Relaxed crystal structures

CoSnGe (F-43m), relaxed in r2SCAN:
{"group": "F-43m", "cell": {"a": 5.891}, "sites": [["Co", "4a", 0, 0, 0], ["Sn", "4c", 0.25, 0.25, 0.25], ["Ge", "4d", 0.75, 0.75, 0.75]]}

PdSnTe (P213), relaxed in r2SCAN:
{"group": "P2_13", "cell": {"a": 6.571}, "sites": [["Pd", "4a", -0.002, -0.002, -0.002], ["Sn", "4a", 0.3746, 0.3746, 0.3746], ["Te", "4a", 0.6303, 0.6303, 0.6303]]}

Pd4Sn4HTe4 (R3), no spin, relaxed in r2SCAN:
{"group": "R3", "cell": {"a": 9.358, "c": 11.413}, "sites": [["Pd", "3a", 0, 0, 0], ["Pd", "9b", 0.0006, 0.4951, 0.0031], ["Sn", "3a", 0, 0, 0.632], ["Sn", "9b", 0.0838, 0.417, 0.7953], ["H", "3a", 0, 0, 0.8573], ["Te", "3a", 0, 0, 0.3755], ["Te", "9b", 0.0795, 0.6754, 0.5457]]}

PtSnGe (F-43m), relaxed in r2SCAN:
{"group": "F-43m", "cell": {"a": 6.267}, "sites": [["Pt", "4a", 0, 0, 0], ["Sn", "4c", 0.25, 0.25, 0.25], ["Ge", "4d", 0.75, 0.75, 0.75]]}

NbIrSn (F-43m), no spin, relaxed in r2SCAN:
{"group": "F-43m", "cell": {"a": 6.202}, "sites": [["Nb", "4a", 0, 0, 0], ["Ir", "4c", 0.25, 0.25, 0.25], ["Sn", "4b", 0.5, 0.5, 0.5]]}

PtSnGe (R-3m), relaxed in r2SCAN:
{"group": "R-3m", "cell": {"a": 4.043, "c": 26.738}, "sites": [["Pt", "6c", 0, 0, 0.1007], ["Sn", "6c", 0, 0, 0.377], ["Ge", "6c", 0, 0, 0.199]]}

PtSnGe (P21), relaxed in r2SCAN:
{"group": "P2_1", "cell": {"a": 7.091, "b": 5.864, "c": 6.883, "beta": 119.14}, "sites": [["Pt", "2a", 0.2132, -0.0025, 0.4614], ["Pt", "2a", 0.2366, 1, 0.0137], ["Sn", "2a", 0.3547, 0.6823, 0.8018], ["Sn", "2a", 0.3844, 0.666, 0.3205], ["Ge", "2a", 0.1178, 0.3015, 0.1793], ["Ge", "2a", 0.1273, 0.2619, 0.6914]]}

PtSnGe (Cmce), relaxed in r2SCAN:
{"group": "Cmce", "cell": {"a": 11.805, "b": 6.321, "c": 6.311}, "sites": [["Pt", "8d", 0.1314, 0, 0], ["Sn", "8f", 0, 0.3405, 0.1604], ["Ge", "8e", 0.25, 0.2497, 0.25]]}

PtSnGe (P21/c), relaxed in r2SCAN:
{"group": "P2_1/c", "cell": {"a": 6.591, "b": 6.361, "c": 6.601, "beta": 115.45}, "sites": [["Pt", "4e", 0.2135, 0.0115, 0.2029], ["Sn", "4e", 0.3526, 0.6265, 0.1317], ["Ge", "4e", 0.1507, 0.1335, 0.8239]]}
